Relaxed structures from a DFT study of randomly placed Si atoms on Ni sites in Ni3Si (Pm-3m); 5.8 per 100 lattice sites, or 8% of the Ni sites

They can include metastable forms, forms that only their symmetry keeps from distorting, and reference structures, such as a clean host or a free molecule. Many lattices were held, and may come from another functional. Learned potentials proposed many of the starting structures, and made any amorphous part.

A periodic cell (144 Ni and 64 Si atoms), relaxed in PBEsol with the lattice free:
208
Lattice="0.0053 -10.4675 -6.9269 -0.0015 -7.0109 10.439 -13.8427 0.004 0.0046" pbc="T T T"
Ni -12.23 -10.495 -5.167
Ni -5.049 -10.502 -5.203
Ni -1.767 -10.518 -5.2
Ni -10.432 -8.774 -5.203
Ni -6.913 -8.782 -5.185
Si -13.828 -8.723 -5.168
Ni -3.402 -8.694 -5.181
Ni -8.656 -10.521 -5.077
Si -10.271 -7.062 -3.572
Si -8.662 -12.218 -3.461
Ni -5.037 -12.236 -3.474
Ni -1.871 -12.241 -3.45
Si -10.525 -10.381 -3.455
Si -6.786 -10.394 -3.475
Ni -1.6 -8.786 -3.474
Ni -8.644 -8.696 -3.481
Ni -5.158 -8.704 -3.472
Si -6.931 -6.976 -3.494
Si -3.424 -6.992 -3.481
Ni -1.706 -5.238 -3.463
Ni -12.15 -12.258 -3.422
Si -0.007 -10.625 -3.353
Si -3.435 -10.375 -3.361
Ni -12.227 -8.675 -3.43
Si -0.113 -6.968 -3.43
Ni -10.5 -5.369 -1.897
Ni -12.195 -3.494 -1.86
Ni -10.353 -12.266 -1.803
Ni -6.933 -12.165 -1.847
Ni -8.71 -10.488 -1.832
Ni -6.931 -8.733 -1.757
Ni -13.714 -5.394 -1.795
Ni -3.452 -5.253 -1.773
Ni -5.187 -3.497 -1.841
Ni -1.743 -13.969 -1.704
Ni -5.311 -13.945 -1.68
Ni -0.007 -12.272 -1.664
Ni -12.103 -10.482 -1.689
Ni -5.174 -10.477 -1.74
Ni -1.702 -10.504 -1.719
Ni -10.386 -8.666 -1.727
Ni -3.44 -8.712 -1.731
Ni -8.631 -6.967 -1.722
Ni -5.196 -6.989 -1.744
Ni -1.757 -6.992 -1.715
Ni -6.929 -5.223 -1.725
Ni -8.715 -3.51 -1.739
Ni -1.539 -3.5 -1.721
Ni -3.493 -12.256 -1.627
Ni 0.002 -8.693 -1.632
Si -12.103 -7.111 -1.643
Si -3.44 -3.598 -0.156
Si -7.046 -10.471 -0.12
Si -3.361 -10.473 -0.068
Si -13.827 -13.962 0.032
Si -10.351 -13.975 0.03
Ni -12.039 -12.224 0.022
Ni -8.634 -12.239 0.04
Si -13.833 -10.479 0.036
Si -10.36 -10.489 0.026
Ni -8.655 -8.759 -0.006
Ni -5.196 -8.773 -0.02
Ni -12.084 -8.711 0.045
Ni -1.741 -8.743 0.033
Si -6.907 -6.989 -0.032
Si -3.485 -6.999 0.003
Ni -12.07 -5.284 -0.008
Ni -1.715 -5.251 -0.002
Ni -8.712 -5.192 -0.016
Ni -5.167 -5.246 -0.027
Si -10.415 -3.499 0.003
Si -6.904 -3.488 -0.01
Ni -12.218 -1.81 0.012
Ni -8.658 -1.785 0.042
Ni -1.799 -1.771 -0.01
Ni -5.048 -1.745 -0.049
Si -0.031 -0.072 0.047
Si -10.434 -0.04 0.046
Si -6.899 -0.039 0.015
Si -3.516 -13.922 0.061
Ni -1.763 -12.232 0.066
Ni -5.276 -12.108 0.084
Si -10.262 -6.98 0.109
Si -0.097 -6.997 0.133
Si -13.835 -3.622 0.105
Si -6.909 -13.826 0.219
Ni -13.836 -15.642 1.699
Ni -12.074 -13.975 1.733
Ni -13.821 -12.215 1.717
Si -5.205 -10.352 1.708
Ni -6.919 -8.822 1.715
Ni -3.477 -8.802 1.737
Ni -10.36 -8.731 1.748
Ni -12.097 -6.972 1.72
Ni -8.568 -6.974 1.715
Ni -5.22 -7.019 1.739
Ni -6.901 -5.205 1.655
Ni -5.071 -3.49 1.693
Ni -1.882 -3.508 1.729
Si -3.457 -1.769 1.71
Ni -10.387 -15.734 1.802
Ni -6.924 -15.742 1.83
Ni -3.458 -15.707 1.754
Ni -1.79 -13.939 1.776
Ni -12.099 -10.476 1.765
Ni -8.667 -10.501 1.826
Ni -1.694 -10.475 1.774
Ni -13.832 -8.736 1.777
Ni -1.788 -6.995 1.753
Ni -3.497 -5.314 1.763
Ni -10.355 -5.22 1.771
Ni -0.008 -5.233 1.782
Ni -12.103 -3.517 1.764
Ni -10.408 -1.754 1.815
Ni -0.066 -1.843 1.783
Ni -6.87 -1.728 1.755
Ni -8.629 -13.945 1.89
Ni -5.16 -13.939 1.893
Ni -10.368 -12.231 1.857
Ni -3.564 -12.052 1.888
Ni -8.64 -3.467 1.853
Ni -6.836 -12.114 2.062
Si -6.781 -3.476 3.348
Si -13.828 -13.853 3.391
Si -6.885 -7.106 3.414
Si -10.245 -6.954 3.373
Si -0.109 -6.98 3.383
Ni -8.692 -15.819 3.547
Ni -5.15 -15.811 3.514
Ni -1.575 -15.755 3.524
Ni -12.263 -15.718 3.54
Si -6.918 -14.208 3.533
Si -10.527 -14.085 3.524
Si -3.317 -14.1 3.528
Ni -12.139 -12.198 3.513
Si -8.708 -12.219 3.5
Ni -1.701 -12.217 3.491
Si -13.825 -10.441 3.497
Si -10.481 -10.343 3.503
Ni -5.152 -8.766 3.522
Ni -8.645 -8.674 3.503
Ni -1.774 -8.697 3.503
Ni -12.088 -8.611 3.487
Si -3.509 -6.99 3.517
Ni -12.108 -5.348 3.51
Ni -8.505 -5.272 3.497
Ni -5.298 -5.286 3.502
Ni -1.762 -5.233 3.492
Si -10.457 -3.626 3.517
Si -0.028 -3.518 3.504
Si -5.119 -12.294 3.637
Si -3.342 -10.392 3.597
Si -6.956 -10.288 3.601
Si -3.503 -3.618 3.589
Ni -6.936 -12.247 5.034
Ni -8.675 -13.98 5.111
Ni -5.195 -14.025 5.186
Ni -1.605 -13.997 5.22
Ni -3.434 -12.299 5.199
Ni -10.391 -12.22 5.204
Ni -8.71 -10.473 5.165
Ni -1.732 -10.457 5.226
Ni -13.819 -8.605 5.156
Ni -10.376 -8.546 5.241
Si -12.089 -6.962 5.211
Ni -1.802 -6.97 5.22
Ni -10.32 -5.357 5.224
Ni -0.001 -5.297 5.206
Ni -8.562 -3.496 5.157
Ni -12.178 -13.961 5.308
Ni -13.823 -12.161 5.26
Ni -5.155 -10.526 5.26
Ni -12.064 -10.403 5.292
Ni -8.452 -6.967 5.262
Ni -5.297 -6.986 5.334
Si -6.913 -5.202 5.264
Ni -3.539 -5.24 5.254
Ni -12.093 -3.546 5.257
Ni -6.883 -8.814 5.398
Ni -3.498 -8.721 5.417
Si -12.097 -12.181 6.838
Si -0.06 -10.457 6.834
Ni -8.649 -12.272 6.932
Ni -5.221 -12.301 6.935
Ni -12.065 -5.374 6.947
Si -7.027 -10.634 6.956
Si -3.349 -10.62 6.966
Si -10.315 -10.363 6.962
Si -5.2 -8.778 7.004
Ni -8.684 -8.73 7.001
Ni -1.568 -8.714 6.971
Ni -12.187 -8.591 6.966
Si -3.382 -6.884 6.98
Si -0.104 -6.862 6.952
Ni -8.595 -5.174 6.985
Ni -5.297 -5.171 6.984
Ni -1.762 -5.185 6.951
Si -10.274 -6.982 7.096
Si -7.023 -6.99 7.116
Ni -3.427 -8.783 8.512
Ni -5.177 -7.022 8.597
Si -13.819 -8.771 8.708
Ni -6.916 -8.792 8.696
Ni -1.653 -7.012 8.729
Ni -10.437 -8.755 8.757
Ni -12.21 -7.008 8.786
Ni -8.665 -7.028 8.779
Si -3.418 -6.929 10.314

A periodic cell (144 Ni and 64 Si atoms), relaxed in PBEsol with the lattice free:
208
Lattice="-10.4409 -6.9728 -3.4725 -6.9582 3.4832 10.4166 -3.4653 10.4281 -6.928" pbc="T T T"
Ni -10.408 5.244 -8.656
Ni -12.138 3.472 -8.648
Ni -5.237 8.76 -6.954
Ni -12.193 1.741 -6.931
Si -13.921 3.449 -6.936
Si -10.546 3.598 -6.902
Ni -8.659 5.207 -6.919
Ni -12.202 5.349 -6.931
Si -10.22 6.883 -6.938
Si -6.944 6.991 -6.944
Ni -5.205 6.984 -5.256
Ni -10.401 -1.795 -5.218
Ni -12.127 -0.016 -5.179
Ni -8.712 0.021 -5.239
Ni -13.904 1.631 -5.184
Ni -10.43 1.778 -5.244
Ni -6.927 1.757 -5.166
Ni -15.65 3.383 -5.192
Ni -12.193 3.485 -5.171
Ni -8.694 3.497 -5.222
Ni -13.94 5.181 -5.2
Ni -10.44 5.271 -5.166
Ni -6.942 5.257 -5.19
Si -12.201 6.822 -5.175
Ni -8.678 6.966 -5.198
Ni -6.948 8.714 -5.194
Ni -3.467 8.732 -5.209
Ni -5.21 10.424 -5.192
Si -10.522 -3.536 -3.591
Si -3.348 6.968 -3.583
Ni -12.104 -1.759 -3.461
Si -7.084 -0.163 -3.524
Si -10.392 -0.024 -3.454
Ni -15.661 1.607 -3.469
Ni -12.123 1.726 -3.466
Si -5.172 1.745 -3.55
Si -13.905 3.427 -3.467
Si -10.422 3.491 -3.462
Si -3.374 3.603 -3.478
Si -7.045 3.657 -3.524
Ni -15.668 5.141 -3.461
Si -7.042 6.975 -3.543
Ni -12.287 8.498 -3.479
Ni -8.712 8.664 -3.454
Si -6.947 10.378 -3.456
Ni -8.733 -1.89 -3.434
Si -13.776 -0.024 -3.364
Ni -8.644 1.745 -3.446
Ni -8.735 5.241 -3.42
Ni -12.181 5.291 -3.427
Ni -5.181 5.392 -3.442
Si -14.054 6.813 -3.441
Ni -5.201 8.591 -3.446
Si -10.387 6.954 -3.328
Ni -5.425 0.103 -1.872
Ni -3.512 1.739 -1.858
Ni -5.344 3.449 -1.893
Ni -10.453 -5.208 -1.793
Si -8.711 -3.618 -1.773
Ni -12.229 -3.522 -1.793
Ni -13.9 -1.751 -1.779
Ni -13.884 1.704 -1.753
Ni -15.652 3.415 -1.783
Ni -12.133 3.46 -1.761
Ni -1.76 3.481 -1.757
Ni -17.392 5.157 -1.755
Ni -15.634 -0.02 -1.701
Ni -12.073 -0.022 -1.727
Ni -8.673 -0.005 -1.68
Ni -10.385 1.769 -1.716
Si -7.091 1.763 -1.695
Ni -8.61 3.502 -1.689
Ni -13.937 5.154 -1.716
Ni -10.457 5.205 -1.678
Ni -3.461 5.284 -1.72
Ni -6.951 5.365 -1.709
Ni -15.697 6.924 -1.69
Ni -8.754 6.972 -1.659
Si -5.188 6.965 -1.707
Si -13.925 8.644 -1.677
Ni -6.953 8.583 -1.711
Ni -10.499 8.697 -1.698
Ni -8.694 10.389 -1.719
Ni -6.952 12.088 -1.708
Ni -10.364 -1.888 -1.607
Ni -7.049 -1.858 -1.62
Ni -12.296 6.946 -1.617
Ni -1.757 1.714 -0.056
Ni -5.326 1.796 -0.051
Si -13.801 3.446 -0.104
Si -3.501 3.476 -0.055
Si -17.393 3.561 -0.098
Ni -12.239 -5.299 -0.011
Si -10.691 -3.602 -0.02
Si -13.908 -3.521 -0.019
Ni -12.223 -1.764 -0.033
Ni -5.192 -1.668 -0.029
Si -8.7 -1.622 0.008
Si -13.883 -0.007 -0.017
Si -10.501 0.123 0.029
Si -3.509 0.051 -0.039
Ni -12.157 1.747 0.007
Ni -15.595 1.776 -0.009
Si -10.415 3.476 0.03
Ni -12.214 5.179 0.048
Ni -8.713 5.224 0.043
Ni -19.105 5.271 0.013
Ni -5.202 5.277 -0.031
Si -10.468 6.967 0.041
Ni -15.652 8.64 0.003
Ni -12.267 8.743 0.015
Si -10.445 10.417 0.009
Si -6.967 10.382 0.01
Ni -8.736 12.129 0.002
Si -6.859 0.028 0.142
Ni -8.609 1.754 0.064
Si -6.959 3.607 0.116
Ni -15.627 5.1 0.055
Si -7.065 6.974 0.14
Ni -8.718 8.708 0.053
Si -17.341 6.82 0.15
Si -13.962 6.807 0.165
Ni -10.382 -1.854 1.565
Ni -17.398 1.771 1.621
Ni -19.134 3.467 1.61
Ni -12.229 -3.513 1.747
Ni -7.049 -1.868 1.654
Ni -13.899 -1.745 1.72
Ni -15.633 0.008 1.741
Ni -12.157 -0.036 1.712
Ni -3.495 1.726 1.66
Ni -13.889 1.802 1.713
Si -15.638 3.341 1.708
Ni -5.202 3.485 1.71
Ni -10.441 5.232 1.748
Ni -12.207 6.94 1.738
Ni -12.183 10.457 1.745
Ni -10.42 12.214 1.738
Ni -8.692 -0.014 1.825
Ni -5.223 0.006 1.756
Ni -10.405 1.747 1.83
Ni -12.126 3.466 1.766
Ni -8.693 3.479 1.835
Ni -6.943 5.249 1.755
Ni -13.927 8.679 1.758
Ni -10.459 8.691 1.809
Ni -6.968 8.684 1.839
Ni -8.742 10.421 1.832
Ni -6.96 1.746 1.912
Ni -14.006 5.043 1.924
Ni -17.293 5.06 1.9
Ni -15.651 6.897 1.871
Ni -8.725 6.978 1.861
Si -13.931 -3.621 3.371
Si -10.529 -0.075 3.355
Si -13.896 0.075 3.363
Ni -19.105 1.727 3.447
Ni -15.658 1.804 3.439
Ni -15.55 -1.765 3.463
Ni -12.174 -1.78 3.491
Si -6.893 -0.14 3.464
Si -17.357 -0.006 3.457
Ni -12.186 1.696 3.486
Si -8.703 1.75 3.487
Ni -5.132 1.732 3.476
Si -17.51 3.397 3.549
Si -10.518 3.599 3.509
Si -6.83 3.58 3.482
Ni -12.193 5.24 3.52
Ni -8.688 5.218 3.485
Ni -5.147 5.21 3.47
Si -10.546 6.87 3.503
Si -6.835 6.874 3.492
Si -13.802 7.058 3.522
Ni -12.179 8.713 3.481
Si -8.721 8.695 3.465
Si -10.534 10.579 3.462
Si -13.766 3.396 3.597
Si -15.65 5.275 3.632
Ni -15.543 -0.038 5.143
Ni -8.812 -0.034 5.061
Ni -6.968 1.691 5.063
Ni -10.408 1.779 5.108
Ni -8.641 3.484 5.146
Ni -8.67 6.983 5.114
Ni -10.412 8.709 5.125
Ni -15.543 -3.481 5.183
Ni -17.341 -1.758 5.186
Si -13.9 -1.78 5.203
Ni -12.113 -0.049 5.209
Ni -13.914 1.726 5.216
Ni -5.211 3.461 5.214
Ni -6.917 5.239 5.224
Ni -12.143 3.492 5.321
Ni -10.402 5.234 5.293
Ni -12.146 6.993 5.356
Si -17.384 -3.462 6.919
Ni -15.56 -1.718 6.917
Si -13.786 0.074 6.939
Ni -8.641 1.701 6.883
Si -10.292 3.393 6.914
Si -6.922 3.478 6.923
Ni -8.628 5.256 6.926
Si -10.428 0.118 7.015
Ni -12.157 1.74 6.952
Ni -8.67 3.506 8.627
Ni -12.121 0.012 8.664
Ni -10.444 1.842 8.668

A periodic cell (144 Ni and 64 Si atoms), relaxed in PBEsol with the lattice free:
208
Lattice="-3.4767 10.5093 -0.0126 -0.0098 0.0136 -13.8379 -13.8866 -3.4963 -0.0063" pbc="T T T"
Ni -8.659 -1.745 -13.828
Si -13.898 0.014 -13.836
Si -10.411 0.014 -13.821
Si -6.922 0.009 -13.811
Si -3.495 -0.002 -13.833
Ni -8.67 1.754 -13.823
Ni -5.131 1.751 -13.82
Ni -1.856 1.762 -13.836
Si -6.944 3.504 -13.815
Ni -8.708 5.273 -13.847
Ni -5.227 5.286 -13.824
Ni -8.597 8.755 -13.828
Si -3.499 3.637 -13.721
Ni -13.899 1.803 -12.208
Ni -12.153 3.536 -12.167
Ni -15.65 3.551 -12.203
Ni -13.889 5.287 -12.234
Ni -12.112 7.013 -12.17
Ni -3.538 8.738 -12.175
Ni -13.889 -1.757 -12.144
Ni -10.432 -1.744 -12.095
Ni -12.144 -0.001 -12.083
Ni -8.675 0.007 -12.095
Ni -5.127 -0.003 -12.077
Ni -1.862 0 -12.121
Ni -6.934 1.746 -12.104
Ni -10.434 1.781 -12.125
Ni -8.703 3.51 -12.112
Ni -5.227 3.526 -12.087
Ni -1.759 3.539 -12.131
Ni -6.971 5.223 -12.092
Ni -10.421 5.279 -12.135
Ni -3.504 5.335 -12.086
Ni -15.656 7.027 -12.141
Ni -8.607 7.02 -12.094
Ni -5.343 7.034 -12.107
Si -6.982 8.737 -12.08
Ni -10.374 8.769 -12.114
Ni -3.491 1.813 -12.039
Si -13.892 0.036 -10.607
Si -13.799 6.923 -10.573
Si -3.581 10.428 -10.565
Si -13.904 3.648 -10.547
Ni -15.637 5.286 -10.46
Ni -8.669 -1.758 -10.403
Si -6.939 0.003 -10.383
Si -10.467 0.127 -10.448
Ni -15.581 1.84 -10.439
Ni -12.261 1.823 -10.375
Ni -8.719 1.77 -10.386
Ni -5.23 1.764 -10.36
Ni -1.679 1.781 -10.394
Si -10.461 3.491 -10.395
Si -6.973 3.516 -10.387
Si -3.462 3.557 -10.381
Ni -12.145 5.219 -10.392
Ni -8.725 5.272 -10.374
Ni -5.215 5.291 -10.366
Si -10.413 7.021 -10.395
Si -3.501 7.052 -10.408
Ni -8.597 8.769 -10.35
Ni -5.38 8.767 -10.393
Si -3.489 0.121 -10.255
Si -6.981 6.904 -10.251
Ni -12.087 -1.874 -10.124
Si -10.215 -1.765 -8.692
Si -13.996 -1.749 -8.681
Ni -8.765 0.017 -8.695
Ni -1.694 0.022 -8.669
Ni -6.958 1.756 -8.689
Ni -3.463 1.812 -8.66
Si -14.032 1.886 -8.718
Ni -8.739 3.497 -8.697
Ni -15.603 3.587 -8.684
Ni -1.561 3.56 -8.712
Ni -10.463 5.216 -8.661
Ni -13.876 5.319 -8.653
Si -15.627 6.743 -8.686
Ni -12.157 7.003 -8.674
Ni -3.495 8.802 -8.716
Ni -6.956 -1.712 -8.572
Ni -5.227 0.019 -8.552
Ni -12.518 0.125 -8.575
Ni -10.523 1.721 -8.563
Ni -5.193 3.556 -8.643
Ni -6.97 5.253 -8.589
Ni -3.436 5.305 -8.645
Ni -8.743 7.026 -8.584
Ni -5.213 7.045 -8.613
Ni -12.295 3.432 -8.493
Ni -6.98 8.792 -8.494
Ni -12.061 -1.94 -7.218
Si -5.16 5.295 -7.095
Ni -15.566 1.833 -6.956
Si -7.097 3.417 -7.032
Si -3.281 3.472 -7.033
Ni -8.744 -1.776 -6.92
Si -10.316 -0.008 -6.857
Si -7.061 0.134 -6.94
Si -3.381 0.141 -6.938
Ni -8.709 1.767 -6.936
Ni -1.658 1.761 -6.939
Ni -5.227 1.875 -6.931
Si -10.347 3.618 -6.898
Ni -12.168 5.246 -6.854
Ni -15.62 5.346 -6.861
Ni -8.725 5.253 -6.92
Si -10.528 6.897 -6.907
Si -6.963 6.999 -6.944
Si -3.361 7.137 -6.915
Si -8.737 8.793 -6.944
Ni -5.129 8.798 -6.923
Si -13.986 -0.006 -6.764
Si -12.117 1.801 -6.801
Si -13.979 3.688 -6.778
Si -3.514 10.462 -6.76
Si -13.807 6.915 -6.719
Ni -12.129 -0.026 -5.393
Ni -6.835 5.111 -5.395
Ni -3.59 5.147 -5.364
Ni -6.973 8.77 -5.361
Ni -5.221 0.03 -5.308
Ni -8.658 7.009 -5.272
Ni -5.226 6.982 -5.298
Ni -10.398 8.771 -5.319
Ni -13.87 -1.745 -5.18
Ni -10.429 -1.738 -5.199
Ni -8.65 0.008 -5.186
Ni -1.764 0.015 -5.164
Ni -13.855 1.794 -5.249
Ni -10.406 1.761 -5.212
Ni -6.933 1.804 -5.156
Ni -3.491 1.821 -5.232
Si -5.222 3.379 -5.172
Ni -8.68 3.499 -5.171
Ni -1.735 3.523 -5.163
Ni -15.665 3.504 -5.086
Ni -12.117 3.525 -5.096
Ni -15.634 7.02 -5.068
Ni -12.118 7.014 -5.069
Ni -3.476 8.748 -5.058
Ni -10.4 5.267 -5.045
Ni -13.879 5.26 -4.89
Si -3.494 -0.083 -3.586
Ni -8.613 -1.67 -3.453
Ni -12.174 -1.624 -3.454
Ni -12.14 1.629 -3.477
Si -3.403 3.623 -3.467
Ni -5.272 5.119 -3.513
Ni -1.753 5.219 -3.452
Ni -8.538 5.271 -3.501
Si -3.617 6.861 -3.512
Si -6.932 6.99 -3.519
Si -10.291 7.137 -3.476
Ni -5.293 8.73 -3.504
Ni -8.669 8.799 -3.526
Si -13.914 0.007 -3.45
Si -10.391 -0.008 -3.443
Si -6.892 0.017 -3.447
Si -0.133 0.127 -3.435
Ni -8.642 1.702 -3.435
Ni -5.128 1.785 -3.436
Ni -1.877 1.768 -3.43
Si -13.879 3.285 -3.449
Si -10.293 3.383 -3.445
Si -15.7 5.259 -3.438
Si -12.086 5.277 -3.421
Si -13.887 7.267 -3.445
Si -7.025 3.454 -3.342
Ni -13.889 5.277 -1.972
Ni -10.387 5.251 -1.86
Ni -15.64 3.532 -1.828
Ni -12.137 3.502 -1.846
Ni -15.654 7.026 -1.843
Ni -12.122 7.026 -1.82
Ni -8.681 7.002 -1.761
Ni -5.227 6.997 -1.773
Ni -6.965 8.71 -1.787
Ni -3.516 8.776 -1.824
Ni -13.936 -1.738 -1.722
Ni -10.405 -1.725 -1.693
Ni -6.895 -1.722 -1.699
Ni -12.163 -0.001 -1.674
Ni -8.645 0.001 -1.695
Ni -5.111 0.006 -1.738
Ni -1.837 -0.001 -1.731
Ni -13.893 1.737 -1.706
Ni -10.404 1.731 -1.73
Ni -6.896 1.738 -1.694
Si -3.484 1.77 -1.728
Ni -8.683 3.489 -1.694
Ni -5.113 3.485 -1.679
Ni -1.817 3.497 -1.69
Ni -6.926 5.209 -1.722
Ni -3.501 5.3 -1.739
Si -13.885 3.534 -0.09
Ni -15.631 5.291 -0.092
Ni -12.141 5.261 -0.097
Si -6.957 6.893 -0.104
Si -13.884 7.027 -0.059
Ni -12.165 -1.769 -0.006
Si -0.031 -0.008 -0.027
Ni -12.128 1.776 -0.02
Si -10.417 3.506 -0.021
Ni -1.769 5.28 -0.027
Si -10.384 7.004 -0.031
Si -3.503 7.023 -0.042
Ni -5.308 8.74 -0.017

A periodic cell (156 Ni and 52 Si atoms), relaxed in PBEsol with the lattice free:
208
Lattice="-0.0005 -10.3754 -6.9186 -0.0001 -6.9176 10.3788 -13.8365 -0.0005 -0.0002" pbc="T T T"
Ni -12.108 -10.376 -5.189
Ni -8.649 -10.376 -5.189
Ni -5.19 -10.376 -5.189
Ni -1.73 -10.376 -5.189
Ni -10.378 -8.647 -5.189
Ni -6.919 -8.647 -5.189
Ni -3.46 -8.646 -5.189
Ni -0.001 -8.646 -5.189
Ni -12.108 -12.105 -3.459
Ni -8.649 -12.105 -3.459
Ni -5.19 -12.105 -3.459
Ni -1.73 -12.105 -3.459
Si -10.377 -10.376 -3.459
Si -6.918 -10.375 -3.459
Si -3.458 -10.375 -3.459
Si 0.001 -10.375 -3.459
Ni -12.108 -8.647 -3.459
Ni -8.648 -8.647 -3.459
Ni -5.189 -8.647 -3.459
Ni -1.73 -8.646 -3.459
Si -10.377 -6.917 -3.46
Si -6.917 -6.917 -3.46
Si -3.458 -6.917 -3.46
Si 0.001 -6.917 -3.459
Ni -12.107 -5.188 -3.459
Ni -8.649 -5.188 -3.459
Ni -5.189 -5.188 -3.459
Ni -1.73 -5.188 -3.459
Ni -10.378 -12.106 -1.729
Ni -6.919 -12.105 -1.729
Ni -3.46 -12.105 -1.729
Ni -0.001 -12.105 -1.729
Ni -12.108 -10.376 -1.729
Ni -8.649 -10.376 -1.729
Ni -5.19 -10.376 -1.729
Ni -1.73 -10.376 -1.729
Ni -10.378 -8.647 -1.73
Ni -6.919 -8.647 -1.729
Ni -3.46 -8.647 -1.73
Ni -0.001 -8.647 -1.729
Ni -12.108 -6.918 -1.73
Ni -8.648 -6.917 -1.73
Ni -5.189 -6.917 -1.73
Ni -1.73 -6.917 -1.729
Ni -10.378 -5.188 -1.73
Ni -6.919 -5.188 -1.73
Ni -3.46 -5.188 -1.729
Ni -0.001 -5.188 -1.73
Ni -12.108 -3.459 -1.73
Ni -8.648 -3.459 -1.73
Ni -5.189 -3.459 -1.73
Ni -1.73 -3.459 -1.73
Si -10.377 -13.834 0
Si -6.918 -13.834 0
Si -3.458 -13.834 0
Si 0.001 -13.834 0
Ni -12.108 -12.105 0.001
Ni -8.649 -12.105 0.001
Ni -5.19 -12.105 0.001
Ni -1.73 -12.105 0.001
Si -10.377 -10.376 0
Si -6.918 -10.376 0
Si -3.458 -10.376 0
Si 0.001 -10.375 0
Ni -12.107 -8.647 0.001
Ni -8.649 -8.647 0
Ni -5.189 -8.647 0
Ni -1.73 -8.647 0.001
Si -10.376 -6.917 0
Si -6.917 -6.917 0
Si -3.458 -6.917 0
Si 0.001 -6.917 0
Ni -12.108 -5.188 0
Ni -8.648 -5.188 0
Ni -5.189 -5.188 0
Ni -1.73 -5.188 0
Si -10.376 -3.459 0
Si -6.917 -3.458 0
Si -3.458 -3.458 0
Si 0.001 -3.458 0
Ni -12.107 -1.73 0
Ni -8.648 -1.73 0
Ni -5.189 -1.73 0
Ni -1.73 -1.729 0
Si -10.376 0 0
Si -6.917 0 0
Si -3.458 0 0
Si 0.001 0 0
Ni -10.379 -15.564 1.73
Ni -6.919 -15.564 1.731
Ni -3.46 -15.564 1.73
Ni -0.001 -15.564 1.731
Ni -12.108 -13.835 1.73
Ni -8.649 -13.835 1.73
Ni -5.19 -13.835 1.73
Ni -1.73 -13.834 1.73
Ni -10.378 -12.106 1.73
Ni -6.919 -12.105 1.73
Ni -3.46 -12.106 1.73
Ni -0.001 -12.105 1.73
Ni -12.107 -10.376 1.73
Ni -8.649 -10.376 1.73
Ni -5.189 -10.376 1.73
Ni -1.73 -10.376 1.73
Ni -10.378 -8.647 1.73
Ni -6.919 -8.647 1.73
Ni -3.46 -8.647 1.73
Ni -0.001 -8.647 1.73
Ni -12.108 -6.918 1.73
Ni -8.648 -6.918 1.73
Ni -5.189 -6.917 1.73
Ni -1.73 -6.917 1.73
Ni -10.378 -5.189 1.73
Ni -6.919 -5.188 1.73
Ni -3.46 -5.188 1.73
Ni -0.001 -5.188 1.73
Ni -12.107 -3.459 1.73
Ni -8.648 -3.459 1.73
Ni -5.189 -3.459 1.73
Ni -1.73 -3.459 1.73
Ni -10.378 -1.73 1.73
Ni -6.919 -1.73 1.73
Ni -3.46 -1.73 1.73
Ni -0.001 -1.73 1.73
Ni -12.108 -15.564 3.46
Ni -8.649 -15.564 3.46
Ni -5.189 -15.564 3.46
Ni -1.731 -15.564 3.46
Si -10.377 -13.834 3.46
Si -6.918 -13.834 3.46
Si -3.459 -13.834 3.46
Si 0.001 -13.834 3.46
Ni -12.108 -12.106 3.46
Ni -8.648 -12.105 3.46
Ni -5.19 -12.105 3.46
Ni -1.73 -12.105 3.46
Si -10.377 -10.376 3.46
Si -6.917 -10.376 3.46
Si -3.458 -10.375 3.46
Si 0.001 -10.376 3.46
Ni -12.108 -8.647 3.46
Ni -8.648 -8.647 3.46
Ni -5.19 -8.647 3.46
Ni -1.73 -8.647 3.46
Si -10.376 -6.917 3.459
Si -6.917 -6.917 3.459
Si -3.458 -6.917 3.46
Si 0.001 -6.917 3.46
Ni -12.108 -5.189 3.46
Ni -8.648 -5.189 3.46
Ni -5.189 -5.188 3.46
Ni -1.73 -5.188 3.46
Si -10.376 -3.459 3.459
Si -6.917 -3.459 3.459
Si -3.458 -3.458 3.459
Si 0.001 -3.458 3.459
Ni -12.108 -13.835 5.19
Ni -8.649 -13.835 5.19
Ni -5.19 -13.835 5.19
Ni -1.73 -13.835 5.19
Ni -10.378 -12.106 5.19
Ni -6.919 -12.106 5.19
Ni -3.46 -12.106 5.19
Ni -0.001 -12.106 5.19
Ni -12.108 -10.376 5.19
Ni -8.648 -10.376 5.19
Ni -5.19 -10.376 5.19
Ni -1.73 -10.376 5.19
Ni -10.378 -8.647 5.19
Ni -6.919 -8.647 5.19
Ni -3.46 -8.647 5.189
Ni -0.001 -8.647 5.19
Ni -12.108 -6.918 5.19
Ni -8.648 -6.918 5.189
Ni -5.189 -6.918 5.189
Ni -1.73 -6.917 5.19
Ni -10.378 -5.189 5.19
Ni -6.919 -5.189 5.189
Ni -3.46 -5.188 5.19
Ni -0.001 -5.188 5.19
Ni -12.107 -3.459 5.189
Ni -8.648 -3.459 5.189
Ni -5.189 -3.459 5.189
Ni -1.73 -3.459 5.189
Si -10.377 -10.376 6.919
Si -6.917 -10.376 6.919
Si -3.458 -10.376 6.919
Si 0.001 -10.376 6.919
Ni -12.107 -8.647 6.92
Ni -8.649 -8.647 6.919
Ni -5.189 -8.647 6.919
Ni -1.73 -8.647 6.92
Si -10.376 -6.917 6.919
Si -6.917 -6.917 6.919
Si -3.458 -6.917 6.919
Si 0.001 -6.917 6.919
Ni -12.108 -5.189 6.919
Ni -8.648 -5.189 6.919
Ni -5.189 -5.188 6.919
Ni -1.73 -5.188 6.919
Ni -10.378 -8.648 8.649
Ni -6.919 -8.647 8.649
Ni -3.46 -8.648 8.649
Ni -0.001 -8.647 8.649
Ni -12.107 -6.918 8.649
Ni -8.648 -6.918 8.649
Ni -5.189 -6.918 8.649
Ni -1.73 -6.918 8.649
